Relaxed point defects in Sc4Mg3Cu (P4/mmm)

Each is one defect in a periodic cell, named by the atoms that it adds and removes. Nearby atoms may have rearranged, and its site needn't be the most stable one. Unless it was free, the lattice is the bulk crystal's, which may come from another functional.

One Sc vacancy (Cu9Mg27Sc35), relaxed in LDA:
71
Lattice="9.5986 0 0 0 9.5986 0 0 0 15.933" pbc="T T T"
Mg 1.576 1.576 0.039
Mg 4.799 1.594 0.013
Mg 8.023 1.576 0.039
Mg 1.594 4.799 0.013
Mg 4.799 4.799 0.005
Mg 8.005 4.799 0.013
Mg 1.576 8.023 0.039
Mg 4.799 8.005 0.013
Mg 8.023 8.023 0.039
Sc 3.204 0 2.129
Sc 6.394 0 2.129
Sc 0 3.204 2.129
Sc 3.206 3.206 2.149
Sc 6.393 3.206 2.149
Sc 0 6.394 2.129
Sc 3.206 6.393 2.149
Sc 6.393 6.393 2.149
Mg 1.568 1.568 4.203
Mg 4.799 1.583 4.249
Mg 8.031 1.568 4.203
Mg 1.583 4.799 4.249
Mg 8.016 4.799 4.249
Mg 1.568 8.031 4.203
Mg 4.799 8.016 4.249
Mg 8.031 8.031 4.203
Mg 4.799 4.799 4.269
Sc 3.178 0 6.43
Sc 6.421 0 6.43
Sc 0 3.178 6.43
Sc 3.191 3.191 6.425
Sc 6.408 3.191 6.425
Sc 0 6.421 6.43
Sc 3.191 6.408 6.425
Sc 6.408 6.408 6.425
Sc 0 0 6.495
Cu 4.799 1.595 7.932
Cu 1.595 4.799 7.932
Cu 4.799 4.799 7.899
Cu 8.003 4.799 7.932
Cu 4.799 8.003 7.932
Cu 1.612 1.612 8.003
Cu 7.987 1.612 8.003
Cu 1.612 7.987 8.003
Cu 7.987 7.987 8.003
Sc 0 0 9.511
Sc 3.21 0 9.481
Sc 6.389 0 9.481
Sc 0 3.21 9.481
Sc 3.21 3.21 9.47
Sc 6.388 3.21 9.47
Sc 0 6.389 9.481
Sc 3.21 6.388 9.47
Sc 6.388 6.388 9.47
Mg 1.612 1.612 11.669
Mg 4.799 1.603 11.687
Mg 7.987 1.612 11.669
Mg 1.603 4.799 11.687
Mg 4.799 4.799 11.694
Mg 7.995 4.799 11.687
Mg 1.612 7.987 11.669
Mg 4.799 7.995 11.687
Mg 7.987 7.987 11.669
Sc 0 0 13.754
Sc 3.184 0 13.815
Sc 6.414 0 13.815
Sc 0 3.184 13.815
Sc 3.196 3.196 13.811
Sc 6.402 3.196 13.811
Sc 0 6.414 13.815
Sc 3.196 6.402 13.811
Sc 6.402 6.402 13.811

One Mg vacancy (Cu9Mg26Sc36), relaxed in LDA:
71
Lattice="9.5986 0 0 0 9.5986 0 0 0 15.933" pbc="T T T"
Mg 1.6 1.6 0.031
Mg 4.775 1.6 0.022
Mg 8.023 1.6 0.022
Mg 1.6 4.775 0.022
Mg 4.777 4.777 0.024
Mg 8.021 4.777 0.024
Mg 1.6 8.023 0.022
Mg 4.777 8.021 0.024
Mg 8.021 8.021 0.024
Sc 6.399 6.399 2.118
Sc 0.021 0.021 2.208
Sc 3.178 0.021 2.208
Sc 6.399 0.009 2.158
Sc 0.021 3.178 2.208
Sc 3.178 3.178 2.208
Sc 6.399 3.19 2.158
Sc 0.009 6.399 2.158
Sc 3.19 6.399 2.158
Mg 4.849 1.6 4.26
Mg 7.949 1.6 4.26
Mg 1.6 4.849 4.26
Mg 4.808 4.808 4.256
Mg 7.991 4.808 4.256
Mg 1.6 7.949 4.26
Mg 4.808 7.991 4.256
Mg 7.991 7.991 4.256
Sc 0.02 0.02 6.394
Sc 3.179 0.02 6.394
Sc 6.399 0.009 6.423
Sc 0.02 3.179 6.394
Sc 3.179 3.179 6.394
Sc 6.399 3.19 6.423
Sc 0.009 6.399 6.423
Sc 3.19 6.399 6.423
Sc 6.399 6.399 6.445
Cu 4.767 1.6 7.927
Cu 8.031 1.6 7.927
Cu 1.6 4.767 7.927
Cu 4.771 4.771 7.913
Cu 8.027 4.771 7.913
Cu 1.6 8.031 7.927
Cu 4.771 8.027 7.913
Cu 8.027 8.027 7.913
Cu 1.6 1.6 8.003
Sc 6.399 6.399 9.439
Sc 3.204 3.204 9.469
Sc 6.399 3.201 9.451
Sc 9.594 3.204 9.469
Sc 3.201 6.399 9.451
Sc 9.597 6.399 9.451
Sc 3.204 9.594 9.469
Sc 6.399 9.597 9.451
Sc 9.594 9.594 9.469
Mg 1.6 1.6 11.646
Mg 4.812 1.6 11.662
Mg 7.986 1.6 11.662
Mg 1.6 4.812 11.662
Mg 4.809 4.809 11.671
Mg 7.989 4.809 11.671
Mg 1.6 7.986 11.662
Mg 4.809 7.989 11.671
Mg 7.989 7.989 11.671
Sc 0.003 0.003 13.775
Sc 3.196 0.003 13.775
Sc 6.399 0.003 13.812
Sc 0.003 3.196 13.775
Sc 3.196 3.196 13.775
Sc 6.399 3.196 13.812
Sc 0.003 6.399 13.812
Sc 3.196 6.399 13.812
Sc 6.399 6.399 13.838

One Cu vacancy (Cu8Mg27Sc36), relaxed in LDA:
71
Lattice="9.5986 0 0 0 9.5986 0 0 0 15.933" pbc="T T T"
Mg 1.6 1.6 0
Mg 4.808 1.6 0
Mg 7.991 1.6 0
Mg 1.6 4.808 0
Mg 4.812 4.812 0
Mg 7.986 4.812 0
Mg 1.6 7.991 0
Mg 4.812 7.986 0
Mg 7.986 7.986 0
Sc 0.001 0.001 2.126
Sc 3.198 0.001 2.126
Sc 0.001 3.198 2.126
Sc 3.198 3.198 2.126
Sc 6.399 0.002 2.153
Sc 6.399 3.197 2.153
Sc 0.002 6.399 2.153
Sc 3.197 6.399 2.153
Sc 6.399 6.399 2.189
Mg 1.6 1.6 4.268
Mg 4.783 1.6 4.269
Mg 8.015 1.6 4.269
Mg 1.6 4.783 4.269
Mg 4.783 4.783 4.27
Mg 8.015 4.783 4.27
Mg 1.6 8.015 4.269
Mg 4.783 8.015 4.27
Mg 8.015 8.015 4.27
Sc 6.399 3.218 6.436
Sc 3.218 6.399 6.436
Sc 9.581 6.399 6.436
Sc 6.399 9.581 6.436
Sc 0.033 0.033 6.482
Sc 3.167 0.033 6.482
Sc 0.033 3.167 6.482
Sc 3.167 3.167 6.482
Sc 6.399 6.399 6.46
Cu 4.877 1.6 7.967
Cu 7.922 1.6 7.967
Cu 4.779 4.779 7.967
Cu 8.019 4.779 7.967
Cu 1.6 4.877 7.967
Cu 1.6 7.922 7.967
Cu 4.779 8.019 7.967
Cu 8.019 8.019 7.967
Sc 0.033 0.033 9.451
Sc 3.167 0.033 9.451
Sc 0.033 3.167 9.451
Sc 3.167 3.167 9.451
Sc 6.399 3.218 9.497
Sc 3.218 6.399 9.497
Sc 6.399 6.399 9.473
Sc 9.581 6.399 9.497
Sc 6.399 9.581 9.497
Mg 1.6 1.6 11.665
Mg 4.783 1.6 11.664
Mg 8.015 1.6 11.664
Mg 1.6 4.783 11.664
Mg 4.783 4.783 11.663
Mg 8.015 4.783 11.663
Mg 1.6 8.015 11.664
Mg 4.783 8.015 11.663
Mg 8.015 8.015 11.663
Sc 6.399 6.399 13.744
Sc 0.001 0.001 13.807
Sc 3.198 0.001 13.807
Sc 6.399 0.002 13.78
Sc 0.001 3.198 13.807
Sc 3.198 3.198 13.807
Sc 6.399 3.197 13.78
Sc 0.002 6.399 13.78
Sc 3.197 6.399 13.78
